Relaxed structures: P213 RuSi(100) on P42/mnm TiO2(100)

3 cells of RuSi(100) on 5 of TiO2(100), with [010] along [010]; the film is strained by +4.9% and −2.4% in the plane and −1.1% along its normal. The learned potential PET-MAD placed the film on the substrate, for up to three pairs of terminations. DFT then relaxed up to 6 Å on each side of the interface, with the rest of the substrate held and the rest of the film rigid, and the same atoms of each slab alone.

The strained slab of P213 RuSi(100) alone (60 Ru and 60 Si atoms), relaxed in r2SCAN+rVV10:
120
Lattice="0 4.5875 0 -14.787 0 0 0 0 34.56" pbc="T T F"
Ru -11.281 1.993 6.47
Ru -6.353 1.993 6.47
Ru -1.423 1.993 6.47
Si -10.505 4.324 6.515
Si -5.576 4.324 6.515
Si -0.647 4.324 6.515
Si -13.784 1.986 7.097
Si -8.855 1.986 7.097
Si -3.926 1.986 7.097
Ru -12.87 4.351 7.41
Ru -7.941 4.351 7.41
Ru -3.012 4.351 7.41
Si -11.305 1.109 8.681
Si -6.375 1.109 8.681
Si -1.446 1.109 8.681
Ru -10.296 3.335 8.675
Ru -5.367 3.335 8.675
Ru -0.438 3.335 8.675
Si -12.975 3.435 9.576
Si -8.046 3.435 9.576
Si -3.117 3.435 9.576
Ru -13.995 1.021 9.754
Ru -9.066 1.021 9.754
Ru -4.137 1.021 9.754
Ru -11.539 2.064 10.888
Ru -6.61 2.064 10.888
Ru -1.681 2.064 10.888
Si -10.551 4.264 11.026
Si -5.622 4.264 11.026
Si -0.693 4.264 11.026
Si -13.776 1.962 11.911
Si -8.847 1.962 11.911
Si -3.918 1.962 11.911
Ru -12.795 4.361 12.057
Ru -7.866 4.361 12.057
Ru -2.937 4.361 12.057
Ru -10.33 3.315 13.206
Ru -5.401 3.315 13.206
Ru -0.472 3.315 13.206
Si -11.319 1.124 13.358
Si -6.39 1.124 13.358
Si -1.461 1.124 13.358
Si -13.014 3.421 14.235
Si -8.085 3.421 14.235
Si -3.156 3.421 14.235
Ru -13.995 1.022 14.379
Ru -9.066 1.022 14.379
Ru -4.137 1.022 14.379
Ru -11.528 2.074 15.532
Ru -6.599 2.074 15.532
Ru -1.67 2.074 15.532
Si -10.543 4.264 15.676
Si -5.614 4.264 15.676
Si -0.685 4.264 15.676
Si -13.776 1.962 16.559
Si -8.847 1.962 16.559
Si -3.918 1.962 16.559
Ru -12.795 4.361 16.705
Ru -7.866 4.361 16.705
Ru -2.937 4.361 16.705
Ru -10.33 3.315 17.853
Ru -5.401 3.315 17.853
Ru -0.472 3.315 17.853
Si -11.319 1.124 18.006
Si -6.39 1.124 18.006
Si -1.461 1.124 18.006
Si -13.014 3.421 18.882
Si -8.085 3.421 18.882
Si -3.156 3.421 18.882
Ru -13.995 1.022 19.026
Ru -9.066 1.022 19.026
Ru -4.137 1.022 19.026
Ru -11.528 2.074 20.179
Ru -6.599 2.074 20.179
Ru -1.67 2.074 20.179
Si -10.543 4.264 20.324
Si -5.614 4.264 20.324
Si -0.685 4.264 20.324
Si -13.776 1.962 21.207
Si -8.847 1.962 21.207
Si -3.918 1.962 21.207
Ru -12.795 4.361 21.352
Ru -7.866 4.361 21.352
Ru -2.937 4.361 21.352
Ru -10.33 3.315 22.501
Ru -5.401 3.315 22.501
Ru -0.472 3.315 22.501
Si -11.319 1.124 22.653
Si -6.39 1.124 22.653
Si -1.461 1.124 22.653
Si -13.022 3.412 23.521
Si -8.093 3.412 23.521
Si -3.164 3.412 23.521
Ru -14 1.036 23.672
Ru -9.071 1.036 23.672
Ru -4.142 1.036 23.672
Ru -11.521 2.062 24.812
Ru -6.592 2.062 24.812
Ru -1.663 2.062 24.812
Si -10.531 4.248 24.968
Si -5.603 4.248 24.968
Si -0.673 4.248 24.968
Si -13.794 1.979 25.863
Si -8.865 1.979 25.863
Si -3.936 1.979 25.863
Ru -12.787 4.315 25.875
Ru -7.858 4.315 25.875
Ru -2.929 4.315 25.875
Ru -10.421 3.361 27.159
Ru -5.492 3.361 27.159
Ru -0.562 3.361 27.159
Si -11.329 1.129 27.395
Si -6.401 1.129 27.395
Si -1.472 1.129 27.395
Si -12.914 3.312 28.028
Si -7.984 3.312 28.028
Si -3.055 3.312 28.028
Ru -13.752 1.072 28.052
Ru -8.823 1.072 28.052
Ru -3.894 1.072 28.052
